Relaxed crystal structures

Ca2ScRuO6 (P21/c), relaxed in r2SCAN:
{"group": "P2_1/c", "cell": {"a": 5.436, "b": 5.6, "c": 9.466, "beta": 124.83}, "sites": [["Ca", "4e", 0.2629, 0.0534, 0.7497], ["Sc", "2a", 0, 0, 0], ["Ru", "2d", 0.5, 0, 0.5], ["O", "4e", 0.1656, 0.0298, 0.2589], ["O", "4e", 0.2586, 0.6962, 0.0476], ["O", "4e", 0.358, 0.2127, 0.0504]]}
